Relaxed structures from a DFT study of Ge on Co's site in CoSi (P213)

They can include metastable forms and reference structures, such as a clean host or a free molecule. Learned potentials proposed many of the starting structures, and made any amorphous part.

A periodic cell (Co63GeSi64), relaxed in PBEsol:
128
Lattice="0 8.7707 8.7707 8.7707 0 8.7707 8.7707 8.7707 0" pbc="T T T"
Co 5.024 5.033 0.643
Ge 0.676 0.68 0.678
Co 3.757 2.866 1.543
Co 8.147 7.299 1.512
Co 10.308 8.214 2.738
Co 5.934 3.751 2.835
Co 1.541 3.761 2.864
Si 5.066 5.893 2.882
Co 5.9 8.108 2.859
Si 9.456 10.374 3.077
Si 3.704 3.707 3.706
Co 2.833 5.938 3.75
Co 7.222 5.949 3.728
Si 8.073 8.096 3.697
Co 7.208 10.32 3.748
Co 2.863 1.544 3.759
Co 5.029 0.644 5.026
Co 0.641 5.027 5.031
Co 5.028 5.031 5.03
Co 9.407 5.037 5.021
Co 5.02 9.41 5.036
Si 5.89 2.883 5.068
Si 5.881 7.26 5.079
Si 10.272 7.261 5.074
Co 9.412 9.391 5.062
Si 10.298 11.663 5.11
Co 3.748 2.837 5.936
Co 8.105 2.86 5.902
Si 2.88 5.069 5.892
Si 7.256 5.08 5.883
Co 3.726 7.226 5.948
Co 8.12 7.221 5.931
Co 12.508 7.214 5.931
Si 7.255 9.454 5.901
Si 11.66 9.453 5.905
Co 8.128 11.599 5.933
Co 5.946 3.729 7.224
Co 10.316 3.75 7.21
Co 5.929 8.123 7.22
Co 10.318 8.126 7.22
Co 14.685 8.136 7.201
Co 5.929 12.511 7.213
Co 10.32 12.509 7.23
Si 5.077 5.884 7.258
Si 9.451 5.903 7.256
Co 1.51 8.151 7.299
Si 5.072 10.275 7.26
Si 9.453 10.275 7.275
Si 13.848 10.283 7.26
Si 9.447 14.642 7.264
Co 7.296 1.513 8.149
Si 8.093 3.699 8.075
Co 2.857 5.903 8.107
Co 7.218 5.932 8.121
Co 11.596 5.934 8.129
Si 3.696 8.077 8.094
Si 8.08 8.083 8.082
Si 12.457 8.079 8.079
Co 7.218 10.322 8.125
Co 11.605 10.322 8.129
Si 8.077 12.46 8.077
Si 12.477 12.459 8.081
Co 7.199 14.688 8.135
Co 2.737 10.311 8.212
Co 5.034 5.023 9.409
Co 9.387 5.064 9.414
Si 14.639 7.265 9.449
Co 5.061 9.415 9.389
Co 9.409 9.413 9.411
Co 13.774 9.425 9.397
Si 14.668 11.649 9.438
Co 9.395 13.778 9.423
Si 10.371 3.078 9.458
Si 5.9 7.258 9.453
Si 10.272 7.276 9.455
Si 10.275 11.641 9.458
Si 5.904 11.663 9.452
Si 10.32 15.864 9.468
Co 8.21 2.74 10.31
Si 7.258 5.075 10.273
Si 11.66 5.112 10.3
Co 3.746 7.211 10.318
Co 8.123 7.221 10.32
Co 12.506 7.231 10.322
Si 7.273 9.457 10.273
Si 11.638 9.459 10.276
Si 15.86 9.47 10.321
Co 8.128 11.608 10.321
Co 12.518 11.6 10.319
Si 11.67 13.813 10.279
Si 7.259 13.851 10.282
Si 3.075 9.46 10.372
Co 5.931 8.131 11.597
Co 10.319 8.131 11.606
Si 9.456 10.278 11.639
Co 10.317 12.521 11.598
Co 14.717 12.505 11.587
Si 9.437 14.671 11.648
Si 13.841 14.656 11.646
Si 9.45 5.907 11.662
Si 5.108 10.302 11.662
Si 13.81 10.281 11.672
Co 7.211 5.932 12.51
Si 8.076 8.08 12.458
Si 12.456 8.083 12.478
Co 7.228 10.323 12.507
Co 11.597 10.32 12.519
Si 8.079 12.48 12.457
Si 12.465 12.468 12.466
Si 16.836 12.487 12.474
Co 11.586 14.72 12.504
Si 12.473 16.839 12.485
Si 10.28 7.262 13.85
Co 9.422 9.398 13.776
Si 14.653 11.648 13.843
Si 10.278 11.673 13.812
Co 13.787 13.791 13.789
Si 14.653 16.03 13.831
Si 7.263 9.45 14.64
Co 8.133 7.202 14.687
Si 11.646 9.44 14.67
Co 12.502 11.589 14.719
Si 11.644 13.845 14.655
Si 16.027 13.833 14.655
Si 9.467 10.323 15.862
Si 13.829 14.656 16.029
Si 12.484 12.476 16.837
Si 16.785 16.788 16.787
